Relaxed structures: Fd-3m LiZn(111) on Fd-3m LaNi2(100)

5 cells of LiZn(111) on 3 of LaNi2(100), with [1-21] along [001]; the film is strained by +1.6% and −2.2% in the plane and +0.3% along its normal. The learned potential PET-MAD placed the film on the substrate, for up to three pairs of terminations. DFT then relaxed up to 6 Å on each side of the interface, with the rest of the substrate held and the rest of the film rigid, and the same atoms of each slab alone.

The interface (21 La, 40 Li, 42 Ni and 40 Zn atoms), relaxed in r2SCAN+rVV10:
143
Lattice="5.1454 5.1454 0 -10.2909 5.1454 0 0 0 40.32" pbc="T T F"
La -7.72 5.134 7.165
La -2.575 5.134 7.165
La 2.571 5.134 7.165
Ni 0 1.243 8.253
Ni -5.145 3.894 8.259
Ni 0 3.894 8.259
Ni -5.145 6.389 8.253
Ni 0 6.389 8.253
Ni -5.145 9.039 8.259
La -2.572 2.563 9.027
La -7.718 7.708 9.027
La -2.572 7.708 9.027
Ni -8.953 5.142 9.918
Ni -6.486 5.142 9.92
Ni -3.808 5.142 9.918
Ni -1.34 5.142 9.92
Ni 1.338 5.142 9.918
Ni 3.805 5.142 9.92
La -5.143 2.573 10.861
La 0.002 2.573 10.861
La -5.143 7.718 10.861
Ni -2.572 1.291 11.746
Ni -2.572 3.853 11.745
Ni 2.574 3.853 11.745
Ni -7.717 6.437 11.746
Ni -2.572 6.437 11.746
Ni -2.572 8.998 11.745
La 0 0 12.648
La -5.145 5.145 12.648
La 0 5.145 12.648
Ni -3.859 2.573 13.557
Ni -1.286 2.573 13.557
Ni 1.286 2.573 13.557
Ni -6.432 7.718 13.557
Ni -3.859 7.718 13.557
Ni -1.286 7.718 13.557
La -7.715 5.235 14.45
La -2.564 5.099 14.472
La 2.565 5.131 14.463
Ni -0.048 1.308 15.329
Ni -5.155 8.982 15.34
Ni -0.014 3.835 15.353
Ni -5.137 3.859 15.361
Ni -5.121 6.432 15.361
Ni 0.011 6.442 15.365
La -2.519 7.779 16.2
La -2.666 2.54 16.368
La 2.526 2.584 16.392
Ni -9.132 5.193 17.047
Ni -3.823 5.065 17.146
Ni 1.247 5.13 17.141
Ni 3.892 5.101 17.096
Ni -6.365 5.178 17.133
Ni -1.203 5.153 17.098
La -5.075 7.474 18.247
La -0.158 2.663 18.299
La -5.201 2.663 18.432
Ni -7.815 4.016 18.646
Ni -2.471 6.407 18.685
Ni 2.576 3.895 18.875
Ni 2.61 6.243 18.851
Ni -7.913 6.338 18.921
Ni -2.286 4.012 19.043
Li 0.034 0.057 19.398
Li 0.488 5.206 19.872
Li -4.058 4.956 20.169
Zn -6.495 4.928 20.564
Li -6.643 7.44 20.618
Li -2.816 8.014 20.57
Zn -3.035 2.304 20.823
Zn 1.336 2.905 20.888
Zn -1.807 5.88 20.924
Zn 2.969 4.926 21.059
Zn -4.952 9.081 21.403
Zn -1.053 3.628 21.584
Zn -5.417 2.769 21.763
Zn -8.481 5.804 21.802
Zn -4.421 6.707 21.964
Li -0.61 1.258 22.515
Li 0.636 5.511 22.567
Li -3.465 4.349 22.692
Li -6.81 7.742 22.936
Li -2.655 8.621 22.907
Li -5.988 5.151 23.438
Li 1.058 3.062 23.55
Li -1.872 6.222 23.542
Li -2.871 2.067 23.596
Li -4.953 9.358 23.838
Zn -5.281 2.793 24.477
Zn -1.198 3.831 24.464
Zn 2.892 4.837 24.539
Zn -8.348 5.904 24.5
Zn -4.285 6.881 24.525
Zn -0.467 1.461 25.384
Zn -3.554 4.548 25.384
Zn 0.562 5.578 25.384
Zn -6.642 7.636 25.384
Zn -2.525 8.665 25.384
Li -2.868 2.147 26.264
Li 1.248 3.176 26.264
Li -5.956 5.234 26.264
Li -1.839 6.263 26.264
Li -4.926 9.351 26.264
Li -5.27 2.833 27.144
Li -1.153 3.862 27.144
Li 2.963 4.891 27.144
Li -8.357 5.921 27.144
Li -4.24 6.95 27.144
Zn -0.467 1.461 28.024
Zn -3.554 4.548 28.024
Zn 0.562 5.578 28.024
Zn -6.642 7.636 28.024
Zn -2.525 8.665 28.024
Zn -2.85 2.167 28.926
Zn 1.266 3.196 28.926
Zn -5.937 5.255 28.926
Zn -1.821 6.284 28.926
Zn -4.908 9.371 28.926
Li -5.233 2.869 29.643
Li -1.117 3.898 29.643
Li 3 4.927 29.643
Li -8.32 5.956 29.643
Li -4.204 6.985 29.643
Li -0.411 1.512 30.648
Li -3.499 4.6 30.648
Li 0.618 5.629 30.648
Li -6.586 7.687 30.648
Li -2.47 8.716 30.648
Zn -2.806 2.205 31.653
Zn 1.31 3.234 31.653
Zn -5.893 5.293 31.653
Zn -1.777 6.322 31.653
Zn -4.864 9.409 31.653
Zn -5.188 2.912 32.13
Zn -1.072 3.941 32.13
Zn 3.044 4.97 32.13
Zn -8.276 5.999 32.13
Zn -4.159 7.028 32.13
Li -0.369 1.559 33.329
Li -3.456 4.646 33.329
Li 0.66 5.676 33.329
Li -6.544 7.734 33.329
Li -2.427 8.763 33.329

The strained slab of Fd-3m LiZn(111) alone (40 Li and 40 Zn atoms), relaxed in r2SCAN+rVV10:
80
Lattice="5.1454 5.1454 0 -10.2909 5.1454 0 0 0 26.88" pbc="T T F"
Li -0.575 1.319 6.704
Li -3.661 4.406 6.705
Li 0.455 5.434 6.705
Li -6.749 7.492 6.705
Li -2.633 8.522 6.705
Zn -2.953 2.02 7.876
Zn 1.164 3.048 7.876
Zn -6.04 5.107 7.876
Zn -1.923 6.136 7.877
Zn -5.011 9.223 7.877
Zn -5.33 2.736 8.391
Zn -1.213 3.765 8.389
Zn 2.903 4.794 8.39
Zn -8.417 5.823 8.389
Zn -4.301 6.852 8.389
Li -0.527 1.377 9.451
Li -3.614 4.465 9.452
Li 0.502 5.494 9.452
Li -6.702 7.551 9.451
Li -2.586 8.58 9.451
Li -2.913 2.085 10.428
Li 1.203 3.115 10.428
Li -6 5.171 10.428
Li -1.884 6.202 10.429
Li -4.971 9.289 10.429
Zn -5.3 2.784 11.207
Zn -1.183 3.813 11.207
Zn 2.933 4.842 11.207
Zn -8.387 5.872 11.207
Zn -4.271 6.9 11.207
Zn -0.478 1.443 12.121
Zn -3.566 4.53 12.121
Zn 0.551 5.559 12.121
Zn -6.653 7.618 12.121
Zn -2.537 8.647 12.121
Li -2.88 2.129 13.001
Li 1.237 3.158 13.001
Li -5.967 5.216 13.001
Li -1.85 6.245 13.001
Li -4.938 9.333 13.001
Li -5.281 2.815 13.881
Li -1.164 3.844 13.881
Li 2.952 4.873 13.881
Li -8.368 5.902 13.881
Li -4.252 6.932 13.881
Zn -0.478 1.443 14.761
Zn -3.566 4.53 14.761
Zn 0.551 5.559 14.761
Zn -6.653 7.618 14.761
Zn -2.537 8.647 14.761
Zn -2.861 2.149 15.663
Zn 1.255 3.178 15.663
Zn -5.949 5.237 15.663
Zn -1.832 6.266 15.663
Zn -4.919 9.353 15.663
Li -5.244 2.851 16.38
Li -1.128 3.88 16.38
Li 2.988 4.909 16.38
Li -8.332 5.938 16.38
Li -4.215 6.967 16.38
Li -0.423 1.494 17.385
Li -3.51 4.581 17.385
Li 0.606 5.611 17.385
Li -6.597 7.669 17.385
Li -2.481 8.698 17.385
Zn -2.817 2.187 18.39
Zn 1.299 3.216 18.39
Zn -5.904 5.274 18.39
Zn -1.788 6.303 18.39
Zn -4.875 9.391 18.39
Zn -5.2 2.894 18.867
Zn -1.083 3.923 18.867
Zn 3.033 4.952 18.867
Zn -8.287 5.981 18.867
Zn -4.17 7.01 18.867
Li -0.38 1.541 20.066
Li -3.467 4.628 20.066
Li 0.649 5.657 20.066
Li -6.555 7.716 20.066
Li -2.438 8.745 20.066

The interface (21 La, 40 Li, 42 Ni and 40 Zn atoms), relaxed in r2SCAN+rVV10:
143
Lattice="5.1454 5.1454 0 -10.2909 5.1454 0 0 0 40.32" pbc="T T F"
La -2.591 2.595 6.613
La 2.554 2.595 6.613
La -2.591 7.74 6.613
Ni -7.758 5.153 7.084
Ni -2.612 5.153 7.084
Ni 2.533 5.153 7.084
La -0.001 0.013 8.917
La -5.147 5.158 8.917
La -0.001 5.158 8.917
Ni -2.571 1.357 9
Ni -2.569 3.792 9.002
Ni 2.577 3.792 9.002
Ni -7.716 6.503 9
Ni -2.571 6.503 9
Ni -2.569 8.937 9.002
Ni -3.941 2.573 10.587
Ni -1.202 2.573 10.586
Ni 1.204 2.573 10.587
Ni -6.347 7.718 10.586
Ni -3.941 7.719 10.587
Ni -1.202 7.718 10.586
La -7.721 5.143 11.371
La -2.576 5.143 11.371
La 2.569 5.143 11.371
Ni -0.001 1.255 12.302
Ni -5.146 3.892 12.305
Ni 0 3.892 12.305
Ni -5.147 6.4 12.302
Ni -0.001 6.4 12.302
Ni -5.146 9.038 12.305
La -2.573 2.573 13.196
La 2.573 2.573 13.196
La -2.573 7.718 13.196
Ni -9.004 5.148 14.118
Ni -6.407 5.183 14.135
Ni -1.284 5.181 14.113
Ni 1.286 5.175 14.096
Ni 3.912 5.158 14.12
Ni -3.89 5.194 14.159
La -0.015 2.589 14.965
La -5.142 2.741 14.967
La -5.12 7.782 15.079
Ni 2.638 3.935 15.835
Ni -7.676 6.433 15.838
Ni -7.699 3.859 15.9
Ni -2.607 3.883 15.864
Ni -2.629 6.317 15.95
Ni 2.628 6.342 15.864
La -0.025 5.287 16.8
La -9.886 5.35 17.178
La -5.502 5.217 17.288
Ni -3.803 2.481 17.504
Ni -1.297 2.5 17.532
Ni 1.377 2.714 17.489
Ni -3.845 7.607 17.628
Ni -1.322 7.629 17.584
Ni -6.522 7.762 17.59
La -2.449 4.477 18.91
La 2.518 5.062 18.942
Ni 0.129 3.518 19.235
Ni -5.295 9.021 19.154
Ni -4.917 2.83 19.486
La -2.6 8.634 19.814
Li -5.272 6.851 19.936
Li -7.957 7.049 19.856
Li -0.519 1.522 20.473
Li -0.066 5.799 20.61
Li -4.341 4.703 21.039
Zn -3.309 2.295 21.346
Zn 0.873 3.456 21.525
Zn -5.412 9.428 21.486
Zn -6.522 5.51 21.735
Zn -2.374 6.285 21.735
Zn -1.567 3.956 22.152
Zn -5.7 2.913 22.258
Zn -8.864 6.096 22.343
Zn 2.558 5.191 22.353
Zn -4.627 7.11 22.474
Li -7.084 7.883 23.022
Li -0.847 1.707 23.248
Li 0.129 5.696 23.283
Li -2.902 8.882 23.252
Li -3.884 4.673 23.415
Li -3.238 2.295 24.091
Li -5.326 9.556 24.103
Li 0.911 3.362 24.162
Li -6.3 5.498 24.233
Li -2.198 6.545 24.254
Zn -5.576 3.08 25.004
Zn -1.5 4.085 24.993
Zn 2.617 5.123 25.04
Zn -8.708 6.137 25.04
Zn -4.567 7.212 25.08
Zn -0.783 1.737 25.924
Zn -3.87 4.824 25.924
Zn 0.246 5.853 25.924
Zn -6.958 7.912 25.924
Zn -2.841 8.941 25.924
Li -3.184 2.423 26.803
Li 0.932 3.452 26.803
Li -6.272 5.51 26.803
Li -2.155 6.54 26.803
Li -5.243 9.627 26.803
Li -5.586 3.109 27.683
Li -1.469 4.138 27.683
Li 2.647 5.167 27.683
Li -8.673 6.197 27.683
Li -4.556 7.226 27.683
Zn -0.783 1.737 28.564
Zn -3.87 4.824 28.564
Zn 0.246 5.853 28.564
Zn -6.958 7.912 28.564
Zn -2.841 8.941 28.564
Zn -3.166 2.443 29.466
Zn 0.95 3.472 29.466
Zn -6.253 5.531 29.466
Zn -2.137 6.56 29.466
Zn -5.224 9.647 29.466
Li -5.549 3.145 30.183
Li -1.433 4.174 30.183
Li 2.683 5.203 30.183
Li -8.637 6.232 30.183
Li -4.52 7.261 30.183
Li -0.728 1.788 31.187
Li -3.815 4.875 31.187
Li 0.302 5.905 31.187
Li -6.902 7.963 31.187
Li -2.786 8.992 31.187
Zn -3.122 2.481 32.193
Zn 0.994 3.51 32.193
Zn -6.209 5.568 32.193
Zn -2.093 6.598 32.193
Zn -5.18 9.685 32.193
Zn -5.505 3.188 32.67
Zn -1.388 4.217 32.67
Zn 2.728 5.246 32.67
Zn -8.592 6.275 32.67
Zn -4.475 7.304 32.67
Li -0.685 1.835 33.869
Li -3.772 4.923 33.869
Li 0.344 5.952 33.869
Li -6.86 8.01 33.869
Li -2.743 9.039 33.869

The interface (21 La, 40 Li, 42 Ni and 40 Zn atoms), relaxed in r2SCAN+rVV10:
143
Lattice="5.1454 5.1454 0 -10.2909 5.1454 0 0 0 40.32" pbc="T T F"
Ni 0.004 1.285 7.131
Ni -5.143 3.863 7.134
Ni 0.002 3.863 7.134
Ni -5.142 6.431 7.131
Ni 0.004 6.431 7.131
Ni -5.143 9.008 7.134
La -2.573 2.581 7.173
La 2.572 2.581 7.173
La -2.573 7.727 7.173
Ni -8.923 5.147 8.658
Ni -6.511 5.145 8.659
Ni -3.777 5.147 8.658
Ni -1.365 5.145 8.659
Ni 1.368 5.147 8.658
Ni 3.78 5.145 8.659
La 0.001 2.571 9.463
La -5.145 7.716 9.463
La 0.001 7.716 9.463
Ni -2.571 1.32 10.385
Ni -2.572 3.825 10.383
Ni 2.573 3.825 10.383
Ni -7.716 6.466 10.385
Ni -2.571 6.466 10.385
Ni -2.572 8.971 10.383
La -5.144 5.143 11.273
La 0.002 5.143 11.273
La -5.144 10.289 11.273
Ni -3.859 2.573 12.195
Ni -1.286 2.573 12.195
Ni 1.286 2.573 12.195
Ni -6.432 7.718 12.195
Ni -3.859 7.718 12.195
Ni -1.286 7.718 12.195
La -7.718 5.145 13.105
La -2.573 5.145 13.105
La 2.573 5.145 13.105
Ni -0.003 1.29 13.999
Ni 0.008 3.821 13.988
Ni -5.164 3.853 13.979
Ni -5.164 6.45 13.984
Ni 0.003 6.463 13.997
Ni -5.17 8.982 14.004
La -2.59 2.526 14.913
La -2.628 7.724 14.895
La 2.573 2.625 14.998
Ni -1.123 5.149 15.726
Ni -6.467 5.187 15.748
Ni -3.85 5.172 15.729
Ni -9.1 5.127 15.77
Ni 1.271 5.134 15.777
Ni 3.939 5.071 15.834
La 0.028 2.504 16.894
La -5.196 3.023 16.928
La -5.186 7.401 16.982
Ni -2.369 6.4 17.337
Ni -2.502 1.282 17.401
Ni -2.379 3.863 17.368
Ni -2.674 8.994 17.384
Ni -7.829 6.265 17.577
Ni 2.618 3.988 17.655
La 0.376 5.533 18.654
La -4.934 10.01 18.931
La -3.509 5.076 19.25
Li -2.225 7.777 19.513
Li -6.632 5.038 19.618
Li -6.941 7.587 19.555
Li -2.269 2.192 19.698
Li 1.071 2.92 20.078
Zn -5.164 2.916 20.885
Zn 2.808 4.863 20.867
Zn -4.569 7.413 20.909
Zn -1.162 3.993 21.133
Zn -8.377 6 21.251
Zn -0.546 1.494 21.692
Zn 0.55 5.69 21.857
Zn -2.591 8.799 21.861
Zn -6.777 7.826 22.045
Zn -3.556 4.551 22.163
Li -1.864 6.428 22.384
Li -5.962 5.373 22.505
Li -2.841 2.19 22.609
Li 1.09 3.273 22.746
Li -4.962 9.527 22.708
Li -5.32 2.97 23.581
Li 2.933 5.001 23.601
Li -4.23 7.048 23.559
Li -1.241 4.073 23.712
Li -8.32 6.075 23.759
Zn -0.488 1.624 24.445
Zn 0.576 5.759 24.499
Zn -2.528 8.813 24.488
Zn -3.596 4.723 24.639
Zn -6.611 7.824 24.556
Zn -2.853 2.359 25.38
Zn 1.263 3.388 25.38
Zn -5.941 5.446 25.38
Zn -1.824 6.475 25.38
Zn -4.911 9.563 25.38
Li -5.255 3.045 26.26
Li -1.138 4.074 26.26
Li 2.978 5.103 26.26
Li -8.342 6.132 26.26
Li -4.225 7.162 26.26
Li -0.452 1.673 27.14
Li -3.539 4.76 27.14
Li 0.577 5.789 27.14
Li -6.627 7.848 27.14
Li -2.51 8.877 27.14
Zn -2.853 2.359 28.02
Zn 1.263 3.388 28.02
Zn -5.941 5.446 28.02
Zn -1.824 6.475 28.02
Zn -4.911 9.563 28.02
Zn -5.236 3.065 28.923
Zn -1.12 4.094 28.923
Zn 2.996 5.124 28.923
Zn -8.324 6.152 28.923
Zn -4.207 7.182 28.923
Li -0.416 1.709 29.64
Li -3.503 4.796 29.64
Li 0.613 5.825 29.64
Li -6.59 7.883 29.64
Li -2.474 8.912 29.64
Li -2.798 2.41 30.644
Li 1.319 3.439 30.644
Li -5.885 5.497 30.644
Li -1.769 6.527 30.644
Li -4.856 9.614 30.644
Zn -5.192 3.103 31.65
Zn -1.076 4.132 31.65
Zn 3.041 5.161 31.65
Zn -8.279 6.19 31.65
Zn -4.163 7.22 31.65
Zn -0.371 1.752 32.127
Zn -7.575 3.81 32.127
Zn -3.458 4.839 32.127
Zn 0.658 5.868 32.127
Zn -6.546 7.926 32.127
Li -2.755 2.457 33.326
Li 1.361 3.486 33.326
Li -5.843 5.544 33.326
Li -1.726 6.574 33.326
Li -4.813 9.661 33.326
